Relaxed point defects in Fe3Se4S2 (Pm)

Each is one defect in a periodic cell, named by the atoms that it adds and removes. Nearby atoms may have rearranged, and its site needn't be the most stable one. Unless it was free, the lattice is the bulk crystal's, which may come from another functional.

Se in place of one Fe atom (Fe23S16Se33, charge +4), loosely relaxed in r2SCAN:
72
Lattice="7.4213 -7.035 0.009 7.4213 7.035 0.009 -1.7073 0 10.6792" pbc="T T T"
Fe 3.683 -1.787 0.037
Fe 3.683 1.774 0.033
Fe 11.117 -1.753 0.064
Fe 11.118 1.756 0.067
Se 9.663 -3.5 0.63
Se 2.245 -0.006 0.606
Se 9.668 -0.003 0.621
Se 9.653 3.493 0.631
Se 7.065 -5.275 1.556
Se 7.066 -1.759 1.552
Se 7.063 1.75 1.551
Se 7.057 5.269 1.558
S 4.676 -1.768 2.11
S 12.099 -1.753 2.128
S 12.095 1.748 2.127
S 4.683 1.76 2.11
Se 9.528 -3.502 3.062
Se 2.093 -0.002 3.067
Se 9.514 -0.003 3.07
Se 9.521 3.495 3.061
Fe 4.367 -3.522 3.562
Fe 4.351 -0.007 3.576
Fe 11.781 -0.002 3.582
Fe 4.367 3.515 3.566
Fe 8.089 -5.256 3.704
Fe 8.078 -1.763 3.691
Fe 8.08 1.748 3.693
Fe 8.089 5.253 3.71
Se 6.608 -3.51 4.201
Se 6.622 -0.005 4.21
Se 14.038 0 4.207
Se 6.615 3.502 4.205
Se 4.048 -1.769 5.11
Se 11.421 -1.777 5.13
Se 4.057 1.756 5.106
Se 11.416 1.77 5.13
S 1.66 -1.973 5.622
S 1.654 1.967 5.624
S 9.045 -1.737 5.729
S 9.046 1.731 5.727
Se 6.481 -3.516 6.647
Se 13.723 -0.001 6.632
Se 6.503 -0.004 6.655
Se 6.477 3.512 6.651
Fe 5.043 -5.259 7.248
Fe 8.737 -3.504 7.212
Se 1.317 -0.002 7.214
Fe 8.734 -0.002 7.219
Fe 5.073 1.773 7.25
Fe 8.734 3.499 7.221
Fe 5.075 -1.781 7.251
Fe 5.045 5.256 7.251
Se 3.587 -3.524 7.786
Se 3.774 -0.003 7.814
Se 10.985 0 7.788
Se 3.591 3.519 7.783
S 8.417 -1.74 8.7
S 8.42 1.733 8.697
S 0.974 -1.973 8.781
S 0.97 1.965 8.782
S 6.081 -1.774 9.249
S 6.015 -5.273 9.264
S 6.074 1.771 9.25
S 6.006 5.271 9.269
Se 3.452 -3.532 10.188
Se 3.439 -0.006 10.194
Se 10.857 -0.001 10.191
Se 3.444 3.526 10.186
Fe 5.718 -3.519 10.685
Fe -1.694 0.001 10.663
Fe 5.72 -0.003 10.686
Fe 5.715 3.514 10.685

Se in place of one Fe atom (Fe23S16Se33, charge -2), loosely relaxed in r2SCAN:
72
Lattice="7.4213 -7.035 0.009 7.4213 7.035 0.009 -1.7073 0 10.6792" pbc="T T T"
Fe 7.416 -3.424 0.027
Fe 7.382 0.005 0.02
Fe 7.414 3.436 0.025
Fe 3.675 -1.762 0.059
Fe 11.056 -1.748 0.066
Fe 3.675 1.776 0.053
Fe 11.053 1.764 0.077
Se 2.211 0.022 0.621
Se 9.629 0.005 0.626
Se 9.648 -3.494 0.653
Se 9.644 3.511 0.658
Se 7.051 -5.296 1.588
Se 7.044 -1.743 1.582
Se 7.042 1.749 1.587
Se 7.042 5.296 1.595
S 12.095 -1.784 2.15
S 4.625 -1.745 2.148
S 4.627 1.752 2.147
S 12.092 1.796 2.151
Se 9.499 -3.513 3.118
Se 9.524 0.005 3.095
Se 9.497 3.517 3.119
Se 2.095 0.004 3.198
Fe 4.338 -3.502 3.603
Fe 11.785 0.004 3.6
Fe 4.339 3.509 3.601
Fe 8.084 -1.738 3.692
Fe 4.367 0.004 3.65
Fe 8.08 1.743 3.696
Fe 8.07 -5.24 3.752
Fe 8.074 5.242 3.754
Se 6.617 -3.491 4.196
Se 6.624 0.002 4.228
Se 6.612 3.497 4.2
Se 14.05 0.002 4.262
Se 4.026 -1.748 5.147
Se 11.449 -1.747 5.13
Se 4.025 1.753 5.147
Se 11.45 1.754 5.132
S 9.043 -1.733 5.741
S 9.048 1.747 5.741
S 1.601 -1.765 5.757
S 1.602 1.774 5.758
Se 6.499 -3.45 6.627
Se 6.499 3.46 6.632
Se 6.49 0.005 6.693
Se -0.968 0.006 6.762
Fe 5.06 -5.178 7.218
Fe 8.776 -3.48 7.201
Fe 1.313 0.006 7.235
Fe 8.745 0.006 7.223
Fe 8.781 3.489 7.204
Fe 5.051 5.193 7.207
Fe 5.051 -1.732 7.26
Fe 5.048 1.739 7.262
Se 3.593 -3.488 7.763
Se 3.578 0.003 7.782
Se 11.01 0.006 7.843
Se 3.59 3.5 7.76
S 1.072 -1.856 8.651
S 8.428 -1.735 8.692
S 8.431 1.746 8.696
S 1.064 1.864 8.651
S 6.132 -4.822 9.114
S 6.128 4.816 9.111
S 5.996 -1.709 9.286
S 5.993 1.718 9.288
Se -1.286 -0.013 9.581
Se 3.418 -3.523 10.206
Se 3.395 0.006 10.204
Se 3.417 3.534 10.201
Se 10.749 0.008 10.271

Se in place of one Fe atom (Fe23S16Se33, charge +3, atomic moments summing to 1 μB), relaxed in r2SCAN:
72
Lattice="7.4213 -7.035 0.009 7.4213 7.035 0.009 -1.7073 0 10.6792" pbc="T T T"
Fe 7.425 -0.003 0.009
Fe 3.679 1.774 0.05
Fe 3.682 -1.782 0.052
Fe 11.111 -1.757 0.067
Fe 11.111 1.752 0.07
Se 9.659 -3.5 0.63
Se 2.24 -0.004 0.606
Se 9.666 -0.002 0.621
Se 9.655 3.494 0.63
Se 7.058 -5.277 1.549
Se 7.065 -1.758 1.55
Se 7.064 1.75 1.551
Se 7.054 5.27 1.552
S 4.674 -1.767 2.119
S 12.09 -1.755 2.127
S 4.677 1.76 2.116
S 12.089 1.751 2.128
Se 9.528 -3.502 3.062
Se 2.099 -0.003 3.066
Se 9.519 -0.004 3.073
Se 9.526 3.496 3.062
Fe 4.372 -3.522 3.57
Fe 4.358 -0.004 3.582
Fe 11.789 -0.003 3.582
Fe 4.373 3.516 3.569
Fe 8.091 -5.259 3.684
Fe 8.084 -1.759 3.681
Fe 8.085 1.751 3.684
Fe 8.094 5.253 3.686
Se 6.622 -3.511 4.2
Se 6.631 -0.003 4.209
Se 14.05 -0.003 4.2
Se 6.624 3.505 4.203
Se 4.054 -1.769 5.113
Se 11.419 -1.775 5.127
Se 4.057 1.759 5.111
Se 11.417 1.765 5.127
S 1.661 -1.967 5.616
S 1.656 1.964 5.613
S 9.041 -1.739 5.73
S 9.042 1.735 5.73
Se 6.482 -3.523 6.648
Se 13.721 -0.003 6.629
Se 6.507 -0.003 6.655
Se 6.482 3.517 6.652
Fe 5.035 -5.263 7.247
Fe 8.739 -3.491 7.213
Fe 5.089 -1.778 7.248
Se 1.321 -0.003 7.217
Fe 8.739 -0.002 7.216
Fe 5.088 1.772 7.249
Fe 8.742 3.486 7.221
Fe 5.035 5.256 7.247
Se 3.593 -3.519 7.787
Se 3.783 -0.003 7.817
Se 10.986 -0.002 7.791
Se 3.592 3.513 7.784
S 8.415 -1.742 8.693
S 8.417 1.735 8.693
S 0.969 -1.967 8.789
S 0.961 1.959 8.786
S 6.004 -5.273 9.264
S 6.076 -1.773 9.254
S 6.073 1.771 9.255
S 6 5.27 9.266
Se 3.438 -3.531 10.192
Se 3.432 -0.004 10.2
Se 10.848 -0.003 10.194
Se 3.435 3.523 10.189
Fe 5.712 -3.521 10.685
Fe -1.701 -0.002 10.662
Fe 5.71 3.516 10.687

S in place of one Fe atom (Fe23S17Se32, charge +2), loosely relaxed in r2SCAN:
72
Lattice="7.4213 -7.035 0.009 7.4213 7.035 0.009 -1.7073 0 10.6792" pbc="T T T"
Fe 3.681 -1.757 0.051
Fe 11.101 -1.764 0.058
Fe 3.685 1.757 0.062
Fe 11.095 1.756 0.067
Se 9.663 -3.53 0.591
Se 2.24 0.011 0.585
Se 9.658 -0.005 0.61
Se 9.659 3.52 0.61
Se 6.975 -5.275 1.438
Se 7.058 -1.757 1.542
Se 7.058 5.269 1.544
Se 7.063 1.756 1.551
S 4.673 -1.763 2.114
S 12.094 -1.756 2.12
S 4.685 1.758 2.116
S 12.037 1.758 2.125
Se 9.593 -3.393 3.045
Se 2.173 -0.132 3.037
Se 9.501 0.007 3.075
Se 9.501 3.505 3.075
Fe 4.338 -3.511 3.573
Fe 4.367 -0.013 3.583
Fe 11.761 -0.008 3.578
Fe 4.365 3.525 3.586
S 8.1 -5.279 3.715
Fe 8.075 -1.747 3.691
Fe 8.076 1.757 3.692
Fe 8.074 5.26 3.692
Se 6.528 -3.394 4.247
Se 6.622 0.01 4.221
Se 6.622 3.504 4.221
Se 13.949 -0.125 4.257
Se 4.013 -1.764 5.136
Se 11.434 -1.76 5.146
Se 4.063 1.755 5.127
Se 11.417 1.755 5.136
S 1.625 -1.768 5.739
S 9.045 -1.755 5.747
S 9.041 1.757 5.74
S 1.701 1.752 5.9
Se 6.473 -3.53 6.688
Se -0.949 0.004 6.682
Se 6.481 -0.01 6.676
Se 6.481 3.519 6.676
Fe 5.051 -5.28 7.245
Fe 8.743 -3.523 7.221
Fe 1.32 0 7.217
Fe 8.731 -0.006 7.218
Fe 5.064 1.755 7.249
Fe 8.731 3.513 7.218
Fe 5.056 -1.766 7.261
Fe 5.057 5.276 7.261
Se 3.578 -3.521 7.767
Se 3.597 -0.009 7.789
Se 10.999 -0.004 7.778
Se 3.597 3.522 7.786
S 0.995 -1.766 8.683
S 8.416 -1.758 8.688
S 0.99 1.755 8.701
S 8.409 1.755 8.686
S 6.039 -5.278 9.244
S 6.042 -1.756 9.253
S 6.048 1.758 9.256
S 6.043 5.27 9.255
Se 3.418 -3.513 10.166
Se 3.435 -0.002 10.187
Se 10.84 -0.011 10.177
Se 3.435 3.516 10.185
Fe 5.707 -3.517 10.673
Fe 5.713 0 10.685
Fe 13.127 -0.005 10.685
Fe 5.714 3.517 10.685

S in place of one Fe atom (Fe23S17Se32, charge +4), loosely relaxed in r2SCAN:
72
Lattice="7.4213 -7.035 0.009 7.4213 7.035 0.009 -1.7073 0 10.6792" pbc="T T T"
Fe 3.677 -1.78 0.024
Fe 3.676 1.774 0.02
Fe 11.115 -1.752 0.06
Fe 11.116 1.761 0.064
Se 9.659 -3.497 0.627
Se 2.24 -0.002 0.604
Se 9.665 0.001 0.619
Se 9.65 3.499 0.627
Se 7.058 -1.754 1.549
Se 7.055 1.752 1.548
Se 7.057 -5.269 1.557
Se 7.05 5.27 1.559
S 4.671 -1.766 2.108
S 12.095 -1.748 2.13
S 4.678 1.763 2.107
S 12.09 1.75 2.128
Se 9.52 -3.501 3.062
Se 2.087 0.002 3.066
Se 9.505 0 3.069
Se 9.512 3.5 3.062
Fe 4.356 -3.519 3.563
Fe 4.342 -0.004 3.571
Fe 11.772 0.002 3.588
Fe 4.357 3.519 3.565
Fe 8.083 -5.257 3.713
Fe 8.069 -1.76 3.691
Fe 8.071 1.753 3.695
Fe 8.083 5.261 3.721
Se 6.599 -3.508 4.205
Se 6.612 -0.002 4.213
Se 14.031 0.003 4.218
Se 6.605 3.507 4.209
Se 4.036 -1.762 5.111
Se 11.42 -1.773 5.132
Se 4.043 1.757 5.106
Se 11.417 1.771 5.133
S 1.646 -1.955 5.633
S 1.642 1.953 5.633
S 9.04 -1.736 5.727
S 9.042 1.737 5.726
Se 6.473 -3.514 6.649
Se 6.488 -0.001 6.659
Se 13.762 0 6.652
Se 6.467 3.513 6.655
Fe 5.045 -5.261 7.25
Fe 8.729 -3.521 7.21
Fe 5.06 -1.775 7.25
S 1.307 -0.003 7.216
Fe 8.727 0.001 7.217
Fe 5.056 1.771 7.25
Fe 8.726 3.52 7.223
Fe 5.045 5.263 7.252
Se 3.58 -3.522 7.781
Se 3.719 -0.003 7.793
Se 10.985 0.002 7.784
Se 3.584 3.522 7.778
S 8.411 -1.738 8.698
S 8.414 1.737 8.696
S 0.977 -1.951 8.768
S 0.969 1.953 8.771
S 6.068 -1.768 9.245
S 6.059 1.771 9.247
S 6.016 -5.273 9.264
S 6.001 5.278 9.269
Se 3.449 -3.527 10.183
Se 3.434 -0.003 10.18
Se 10.855 0.003 10.189
Se 3.44 3.527 10.181
Fe 5.715 -3.514 10.682
Fe -1.697 0.004 10.666
Fe 5.714 0 10.678
Fe 5.713 3.517 10.681

S in place of one Fe atom (Fe23S17Se32, charge -2), loosely relaxed in r2SCAN:
72
Lattice="7.4213 -7.035 0.009 7.4213 7.035 0.009 -1.7073 0 10.6792" pbc="T T T"
Fe 7.422 -3.453 0.018
Fe 7.388 -0.002 0.027
Fe 7.422 3.447 0.021
Fe 3.67 -1.761 0.06
Fe 11.06 -1.758 0.072
Fe 3.669 1.76 0.055
Fe 11.061 1.759 0.076
Se 9.649 -3.512 0.649
Se 2.151 0.004 0.614
Se 9.639 0 0.623
Se 9.648 3.511 0.651
Se 7.044 -5.309 1.578
Se 7.041 -1.757 1.579
Se 7.04 1.748 1.584
Se 7.046 5.306 1.582
S 4.625 -1.743 2.149
S 4.626 1.744 2.15
S 12.099 -1.785 2.153
S 12.094 1.786 2.153
Se 9.497 -3.518 3.113
Se 9.514 -0.001 3.089
Se 9.493 3.517 3.111
Se 2.106 0.001 3.169
Fe 4.332 -3.505 3.601
Fe 11.771 0 3.605
Fe 4.334 3.504 3.604
Fe 8.067 -5.249 3.736
Fe 8.078 -1.749 3.692
Fe 4.374 0.002 3.65
Fe 8.078 1.745 3.695
Fe 8.07 5.248 3.737
Se 6.611 -3.502 4.2
Se 6.629 -0.001 4.231
Se 6.61 3.499 4.205
Se 14.042 0.002 4.257
Se 4.018 -1.754 5.149
Se 11.45 -1.753 5.14
Se 11.446 1.755 5.135
Se 4.019 1.751 5.151
S 1.591 -1.764 5.748
S 9.044 -1.737 5.741
S 9.045 1.744 5.742
S 1.595 1.767 5.748
Se 6.484 -3.456 6.635
Se 6.482 3.459 6.642
Se -0.981 0.003 6.738
Se 6.473 -0.001 6.693
Fe 5.049 -5.189 7.229
Fe 8.761 -3.487 7.199
Fe 1.293 0.005 7.223
Fe 8.729 0 7.224
Fe 8.757 3.491 7.204
Fe 5.048 5.198 7.23
Fe 5.037 -1.738 7.27
Fe 5.036 1.735 7.273
Se 3.576 -3.494 7.768
Se 3.56 -0.001 7.783
Se 11.007 0.002 7.848
Se 3.58 3.498 7.768
S 1.033 -1.848 8.66
S 8.435 -1.744 8.695
S 8.431 1.743 8.697
S 1.054 1.85 8.652
S 6.126 -4.904 9.127
S 6.124 4.896 9.137
S 6.002 -1.723 9.282
S 6 1.721 9.284
S -1.265 0.025 9.533
Se 3.419 -3.526 10.207
Se 3.394 -0.002 10.205
Se 3.42 3.527 10.204
Se 10.774 -0.002 10.268

S in place of one Fe atom (Fe23S17Se32, charge +3, atomic moments summing to 1 μB), loosely relaxed in r2SCAN:
72
Lattice="7.4213 -7.035 0.009 7.4213 7.035 0.009 -1.7073 0 10.6792" pbc="T T T"
Fe 3.682 -1.775 0.035
Fe 3.68 1.774 0.032
Fe 11.114 -1.754 0.062
Fe 11.116 1.755 0.065
Se 9.661 -3.498 0.625
Se 2.244 0.001 0.607
Se 9.669 0.002 0.619
Se 9.658 3.498 0.625
Se 7.059 -1.754 1.547
Se 7.058 1.751 1.548
Se 7.057 -5.274 1.552
Se 7.055 5.273 1.556
S 4.67 -1.767 2.114
S 12.091 -1.755 2.128
S 4.673 1.766 2.11
S 12.089 1.756 2.129
Se 9.51 -3.5 3.062
Se 2.083 -0.001 3.065
Se 9.502 -0.002 3.072
Se 9.507 3.501 3.062
Fe 4.35 -3.518 3.568
Fe 4.341 -0.001 3.569
Fe 11.773 0 3.58
Fe 4.352 3.518 3.567
Fe 8.079 -5.26 3.702
Fe 8.067 -1.756 3.689
Fe 8.068 1.755 3.691
Fe 8.08 5.26 3.707
Se 6.605 -3.51 4.201
Se 6.612 0.001 4.211
Se 14.034 0.001 4.214
Se 6.607 3.508 4.205
Se 4.037 -1.76 5.111
Se 11.422 -1.769 5.13
Se 4.039 1.756 5.109
Se 11.42 1.764 5.129
S 1.651 -1.948 5.631
S 1.645 1.949 5.629
S 9.039 -1.739 5.729
S 9.04 1.741 5.728
Se 6.471 -3.515 6.65
Se 6.492 -0.001 6.658
Se 13.764 0 6.652
Se 6.47 3.517 6.654
Fe 5.04 -5.266 7.249
Fe 8.729 -3.504 7.214
Fe 5.065 -1.769 7.249
S 1.307 -0.001 7.221
Fe 8.732 0.001 7.213
Fe 5.067 1.769 7.248
Fe 8.729 3.504 7.221
Fe 5.039 5.266 7.252
Se 3.584 -3.52 7.78
Se 3.72 0 7.794
Se 10.986 0.002 7.787
Se 3.584 3.519 7.778
S 8.412 -1.739 8.694
S 8.414 1.737 8.693
S 0.975 -1.943 8.774
S 0.965 1.941 8.771
S 6.063 -1.768 9.249
S 6.06 1.773 9.249
S 6.01 -5.273 9.264
S 6.005 5.275 9.267
Se 3.44 -3.526 10.186
Se 3.434 0 10.185
Se 10.854 0 10.191
Se 3.437 3.527 10.183
Fe 5.714 -3.518 10.684
Fe -1.695 0.001 10.665
Fe 5.719 0.001 10.68
Fe 5.712 3.518 10.686

S in place of one Fe atom (Fe23S17Se32, charge +1, atomic moments summing to 0.9 μB), loosely relaxed in r2SCAN:
72
Lattice="7.4213 -7.035 0.009 7.4213 7.035 0.009 -1.7073 0 10.6792" pbc="T T T"
Fe 3.689 -1.765 0.044
Fe 11.104 -1.753 0.052
Fe 3.683 1.757 0.073
Fe 11.08 1.756 0.062
Se 9.668 -3.516 0.582
Se 2.247 -0.004 0.575
Se 9.651 -0.004 0.606
Se 9.653 3.52 0.605
Se 6.995 -5.275 1.448
Se 7.061 -1.763 1.539
Se 7.065 5.278 1.538
Se 7.062 1.756 1.553
S 4.668 -1.764 2.112
S 12.09 -1.753 2.117
S 4.682 1.76 2.12
S 12.002 1.756 2.133
Se 9.593 -3.388 3.037
Se 2.175 -0.138 3.024
Se 9.498 0.008 3.077
Se 9.496 3.507 3.078
Fe 4.326 -3.509 3.575
Fe 4.372 -0.014 3.577
Fe 11.751 -0.011 3.582
Fe 4.367 3.529 3.583
S 8.155 -5.278 3.743
Fe 8.078 -1.739 3.689
Fe 8.072 1.757 3.694
Fe 8.075 5.256 3.692
Se 6.528 -3.396 4.231
Se 13.952 -0.12 4.243
Se 6.621 0.007 4.219
Se 6.62 3.508 4.218
Se 4.022 -1.764 5.131
Se 11.441 -1.757 5.146
Se 4.055 1.756 5.121
Se 11.421 1.756 5.133
S 1.618 -1.763 5.744
S 9.039 1.758 5.737
S 9.038 -1.764 5.75
S 1.685 1.748 5.941
Se 6.477 -3.53 6.682
Se -0.946 0.002 6.677
Se 6.482 -0.008 6.678
Se 6.482 3.516 6.677
Fe 5.053 -5.281 7.241
Fe 8.741 -3.521 7.245
Fe 1.315 -0.006 7.244
Fe 8.733 -0.003 7.215
Fe 5.065 1.754 7.248
Fe 8.732 3.51 7.216
Fe 5.058 -1.766 7.258
Fe 5.06 5.272 7.261
Se 3.581 -3.521 7.767
Se 3.597 -0.011 7.786
Se 11.002 -0.005 7.778
Se 3.597 3.522 7.783
S 0.994 -1.779 8.686
S 8.415 -1.746 8.689
S 0.994 1.754 8.712
S 8.413 1.752 8.68
S 6.038 -5.277 9.241
S 6.037 -1.751 9.253
S 6.042 1.759 9.257
S 6.038 5.264 9.257
Se 3.423 -3.525 10.172
Se 3.429 -0.003 10.186
Se 10.845 0.002 10.184
Se 3.429 3.519 10.184
Fe 5.718 -7.033 10.661
Fe 5.717 -3.522 10.662
Fe 5.705 0.002 10.685
Fe 5.706 3.514 10.685

S in place of one Fe atom (Fe23S17Se32, charge -1, atomic moments summing to 0.9 μB), loosely relaxed in r2SCAN:
72
Lattice="7.4213 -7.035 0.009 7.4213 7.035 0.009 -1.7073 0 10.6792" pbc="T T T"
Fe 7.416 -3.438 0.023
Fe 3.672 -1.775 0.043
Fe 7.389 -0.001 0.022
Fe 3.673 1.775 0.041
Fe 7.417 3.436 0.022
Fe 11.057 -1.757 0.077
Fe 11.058 1.758 0.079
Se 2.224 0.002 0.555
Se 9.635 0.001 0.627
Se 9.645 -3.506 0.65
Se 9.644 3.506 0.651
Se 7.018 -5.28 1.594
Se 7.039 -1.748 1.58
Se 7.038 1.743 1.582
Se 7.022 5.277 1.595
S 4.625 -1.751 2.136
S 4.625 1.754 2.136
S 12.096 -1.784 2.157
S 12.093 1.786 2.156
Se 9.491 -3.516 3.111
Se 2.056 0 3.148
Se 9.512 -0.002 3.091
Se 9.491 3.516 3.11
Fe 4.331 -3.506 3.603
Fe 4.337 0.001 3.606
Fe 11.773 0 3.608
Fe 4.329 3.505 3.604
Fe 8.058 -5.252 3.735
Fe 8.072 -1.747 3.694
Fe 8.073 1.745 3.695
Fe 8.061 5.251 3.733
Se 6.605 -3.497 4.209
Se 6.613 0.001 4.229
Se 6.604 3.497 4.21
Se 14.031 0.001 4.256
Se 4.006 -1.753 5.141
Se 11.447 -1.754 5.147
Se 4.005 1.75 5.142
Se 11.445 1.753 5.145
S 1.597 -1.765 5.748
S 9.048 -1.736 5.742
S 9.048 1.74 5.744
S 1.6 1.77 5.749
Se 6.487 -3.462 6.641
Se 6.484 3.463 6.642
Se -0.968 0.001 6.717
Se 6.475 -0.002 6.688
Fe 8.763 -3.484 7.199
Fe 1.296 0.004 7.223
Fe 8.734 0 7.23
Fe 8.759 3.487 7.201
Fe 5.062 5.214 7.248
Fe 5.062 -5.213 7.25
Fe 5.039 -1.74 7.264
Fe 5.039 1.736 7.265
Se 3.582 -3.502 7.768
Se 3.565 0 7.776
Se 3.586 3.503 7.768
Se 11.024 0.001 7.866
S 1.035 -1.857 8.649
S 1.049 1.857 8.644
S 8.43 -1.744 8.699
S 8.426 1.743 8.699
S 6.137 -4.896 9.146
S 6.135 4.896 9.15
S 6.009 -1.72 9.277
S 6.008 1.719 9.277
S -1.212 0.022 9.657
Se 3.422 -3.532 10.198
Se 3.406 -0.001 10.188
Se 3.423 3.533 10.197
Se 10.77 0 10.276

S in place of one Se atom (Fe24S17Se31, charge +1, atomic moments summing to 1 μB), loosely relaxed in r2SCAN:
72
Lattice="7.4213 -7.035 0.009 7.4213 7.035 0.009 -1.7073 0 10.6792" pbc="T T T"
Fe -0.001 -0.002 0.012
Fe 7.406 -0.002 0.009
Fe 3.679 -1.764 0.054
Fe 11.095 -1.761 0.074
Fe 3.678 1.759 0.056
Fe 11.094 1.755 0.074
Se 9.655 -3.52 0.623
Se 2.241 -0.003 0.623
Se 9.649 -0.002 0.621
Se 9.656 3.517 0.623
Se 7.057 -5.28 1.564
Se 7.055 -1.769 1.557
Se 7.055 1.762 1.556
Se 7.057 5.272 1.563
S 4.659 -1.763 2.123
S 12.084 -1.76 2.135
S 4.66 1.76 2.124
S 12.083 1.758 2.135
Se 9.517 -3.521 3.087
Se 2.096 -0.002 3.083
Se 9.513 -0.002 3.08
Se 9.516 3.516 3.087
Fe 4.366 -3.522 3.589
Fe 4.364 -0.002 3.589
Fe 11.789 -0.002 3.595
Fe 4.366 3.518 3.589
Fe 8.08 -5.281 3.699
Fe 8.081 -1.764 3.697
Fe 8.081 1.759 3.696
Fe 8.08 5.278 3.698
Se 6.622 -3.526 4.223
Se 6.623 -0.002 4.222
Se 6.623 3.524 4.223
Se 14.05 -0.002 4.254
Se 4.013 -1.766 5.127
Se 11.433 -1.737 5.126
Se 11.435 1.73 5.128
Se 4.013 1.758 5.127
S 1.613 -1.765 5.729
S 9.025 -1.754 5.744
S 1.614 1.765 5.731
S 9.026 1.753 5.743
S -0.882 -0.001 6.615
Se 6.471 -3.544 6.678
Se 6.459 -0.002 6.677
Se 6.471 3.538 6.677
Fe 5.093 -5.42 7.241
Fe 8.73 -3.515 7.22
Fe 1.261 -0.002 7.197
Fe 8.714 -0.002 7.226
Fe 8.731 3.511 7.218
Fe 5.092 5.418 7.24
Fe 5.044 -1.781 7.253
Fe 5.043 1.776 7.253
Se 3.594 -3.557 7.768
Se 3.562 -0.002 7.768
Se 10.937 -0.002 7.814
Se 3.594 3.554 7.768
S 0.98 -1.76 8.681
S 8.391 -1.767 8.698
S 0.98 1.752 8.682
S 8.392 1.76 8.698
S 6.063 -5.307 9.263
S 6.028 -1.762 9.262
S 6.028 1.761 9.261
S 6.063 5.306 9.264
Se 3.427 -3.534 10.181
Se 3.418 -0.002 10.178
Se 10.844 -0.003 10.222
Se 3.427 3.528 10.181
Fe 5.707 -3.525 10.684
Fe 5.707 3.522 10.682
